Relaxed structures from a DFT study of these cases:
- (cyclopentadienyl)tris(dimethylamido)hafnium adsorbed on a full inhibitor layer of hexafluoroacetylacetone (enol) (bound by Hhfac → C5HO2F6* + ½ H2; 2.5 per nm²) on bare Ru(0001)
- the reaction HfCp(NMe2)3 → C11H22HfN3* + H* (by C-H scission; HfCp(NMe2)3 = (cyclopentadienyl)tris(dimethylamido)hafnium) at a full inhibitor layer of hexafluoroacetylacetone (enol) (bound by Hhfac → C5HO2F6* + ½ H2; 2.5 per nm²) on bare Ru(0001)
- the reaction HfCp(NMe2)3 → Hf(C5H5)(NMe2)2* + NMe2* (HfCp(NMe2)3 = (cyclopentadienyl)tris(dimethylamido)hafnium) at a full inhibitor layer of hexafluoroacetylacetone (enol) (bound by Hhfac → C5HO2F6* + ½ H2; 2.5 per nm²) on bare Ru(0001)
- the reaction [C5HF6O2]* + HfCp(NMe2)3 → NMe2* + [C5HF6O2]Hf(C5H5)(NMe2)2* (HfCp(NMe2)3 = (cyclopentadienyl)tris(dimethylamido)hafnium) at a full inhibitor layer of hexafluoroacetylacetone (enol) (bound by Hhfac → C5HO2F6* + ½ H2; 2.5 per nm²) on bare Ru(0001)
- (cyclopentadienyl)tris(dimethylamido)hafnium adsorbed on a full inhibitor layer of hexafluoroacetylacetone (enol) (bound by Hhfac → C5HO2F6* + ½ H2; 2.5 per nm²), less one molecule per cell, on bare Ru(0001)
- the reaction HfCp(NMe2)3 → C11H22HfN3* + H* (by C-H scission; HfCp(NMe2)3 = (cyclopentadienyl)tris(dimethylamido)hafnium) at a full inhibitor layer of hexafluoroacetylacetone (enol) (bound by Hhfac → C5HO2F6* + ½ H2; 2.5 per nm²), less one molecule per cell, on bare Ru(0001)

They can include metastable forms and reference structures, such as a clean host or a free molecule. Learned potentials proposed many of the starting structures, and made any amorphous part.

A slab (C26F18H26HfN3O6Ru100), relaxed in r2SCAN+rVV10 with the first 50 atoms held:
180
Lattice="13.485 0 0 -6.7425 11.6784 0 0 0 27.5" pbc="T T F"
Ru 0 1.557 6
Ru 2.697 1.557 6
Ru 5.394 1.557 6
Ru 8.091 1.557 6
Ru 10.788 1.557 6
Ru -1.349 3.893 6
Ru 1.348 3.893 6
Ru 4.045 3.893 6
Ru 6.742 3.893 6
Ru 9.439 3.893 6
Ru -2.697 6.229 6
Ru 0 6.229 6
Ru 2.697 6.229 6
Ru 5.394 6.229 6
Ru 8.091 6.229 6
Ru -4.046 8.564 6
Ru -1.349 8.564 6
Ru 1.348 8.564 6
Ru 4.045 8.564 6
Ru 6.742 8.564 6
Ru -5.394 10.9 6
Ru -2.697 10.9 6
Ru 0 10.9 6
Ru 2.697 10.9 6
Ru 5.394 10.9 6
Ru 1.348 0.779 8.126
Ru 4.045 0.779 8.126
Ru 6.742 0.779 8.126
Ru 9.439 0.779 8.126
Ru 12.136 0.779 8.126
Ru 0 3.114 8.126
Ru 2.697 3.114 8.126
Ru 5.394 3.114 8.126
Ru 8.091 3.114 8.126
Ru 10.788 3.114 8.126
Ru -1.349 5.45 8.126
Ru 1.348 5.45 8.126
Ru 4.045 5.45 8.126
Ru 6.742 5.45 8.126
Ru 9.439 5.45 8.126
Ru -2.697 7.786 8.126
Ru 0 7.786 8.126
Ru 2.697 7.786 8.126
Ru 5.394 7.786 8.126
Ru 8.091 7.786 8.126
Ru -4.046 10.121 8.126
Ru -1.349 10.121 8.126
Ru 1.348 10.121 8.126
Ru 4.045 10.121 8.126
Ru 6.742 10.121 8.126
Ru -0.014 1.556 10.246
Ru -1.339 3.895 10.235
Ru 1.356 3.868 10.233
Ru 6.725 3.866 10.215
Ru 9.441 3.896 10.245
Ru -0.012 6.243 10.227
Ru 2.712 6.24 10.23
Ru 5.4 6.232 10.226
Ru 8.095 6.236 10.237
Ru -4.056 8.55 10.249
Ru 1.339 8.56 10.243
Ru -5.4 10.892 10.244
Ru -2.702 10.905 10.247
Ru 2.69 10.897 10.247
Ru 5.38 1.546 10.272
Ru 2.71 1.567 10.261
Ru 8.089 1.554 10.253
Ru 10.784 1.561 10.252
Ru 4.047 3.899 10.263
Ru -2.696 6.237 10.255
Ru -1.34 8.56 10.265
Ru 4.056 8.58 10.257
Ru 6.756 8.586 10.293
Ru -0.009 10.901 10.259
Ru 5.398 10.908 10.264
Ru 1.362 5.434 12.237
Ru 1.384 0.816 12.308
Ru 6.736 0.784 12.299
Ru 9.406 0.785 12.294
Ru 12.134 0.799 12.315
Ru 2.723 3.144 12.309
Ru 5.382 3.073 12.3
Ru 8.067 3.098 12.29
Ru 10.773 3.105 12.286
Ru -0.012 3.171 12.341
Ru -1.33 5.392 12.295
Ru 6.75 5.397 12.251
Ru 9.441 5.432 12.296
Ru 4.092 5.498 12.338
Ru -2.682 7.789 12.291
Ru 2.67 7.808 12.292
Ru 5.372 7.773 12.299
Ru -4.017 10.14 12.27
Ru -1.325 10.127 12.282
Ru 4.035 10.13 12.294
Ru 1.322 10.16 12.288
Ru 4.024 0.702 12.385
Ru 8.098 7.709 12.458
Ru -0.003 7.8 12.479
Ru 6.713 10.152 12.47
H 9.435 2.398 13.368
O -0.404 4.527 14.042
O 5.029 6.564 14.016
O -3.686 11.159 14.045
C 0.68 5.416 14.231
C 6.291 5.961 14.224
C 1.808 0.098 14.288
O 12.302 0.64 14.325
O 9.33 5.567 14.315
O 2.341 7.94 14.266
C 0.179 6.799 14.448
C -6.029 10.77 14.441
C 8.734 6.723 14.549
C 7.347 6.989 14.483
C 1.02 7.951 14.463
C 6.077 11.103 14.498
H 8.894 0.523 14.646
F -2.734 7.971 14.748
F 3.912 10.187 14.806
F 2.325 3.822 14.896
F 5.219 3.981 15.043
H -0.762 6.877 14.987
H 7.016 7.867 15.018
H 7.733 9.865 14.964
F 1.196 10.246 15.008
H 6.749 0.933 15.181
C 1.594 4.887 15.319
C 6.135 4.937 15.328
C -3.861 7.584 15.426
C 0.642 9.069 15.409
C 5.146 10.304 15.385
C 9.23 1.04 15.548
F -0.669 9.287 15.55
C 1.99 0.912 15.553
F 3.152 1.581 15.57
F 7.284 4.299 15.619
H 10.296 1.212 15.675
F 5.541 9.079 15.716
F 0.987 1.77 15.769
H 11.353 3.292 15.825
F 2.465 5.789 15.769
F -4.414 8.691 15.918
C 6.966 1.165 16.229
N 8.392 1.415 16.435
F 0.883 4.459 16.389
H 6.401 2.049 16.523
H 9.804 3.879 16.453
F 5.715 5.52 16.477
F -3.412 6.875 16.476
F 4.931 10.97 16.545
F 2.025 0.09 16.643
F 1.138 8.839 16.644
C 10.862 3.711 16.715
H 6.653 0.322 16.85
H -2.187 4.698 16.903
H -0.542 2.157 17.406
N 11.007 2.828 17.874
H 7.807 5.797 17.986
C -1.09 2.627 18.227
H 2.17 10.704 18.188
Hf 9.178 2.218 18.356
H -0.601 3.586 18.438
H 9.463 5.328 18.406
H 5.955 4.227 18.536
N 8.019 3.83 18.725
C 8.418 5.226 18.696
C 2.337 11.441 18.96
H 4.55 11.591 19.022
H -1.007 1.996 19.11
H 6.339 2.647 19.221
C 6.65 3.695 19.195
C 10.334 0.222 19.409
H 7.008 0.299 19.593
C 8.074 0.441 19.698
H 8.294 5.687 19.686
H 6.531 4.107 20.207
C 10.111 1.197 20.412
C 8.71 1.324 20.601
H 10.871 1.748 20.945
H 8.219 1.984 21.299
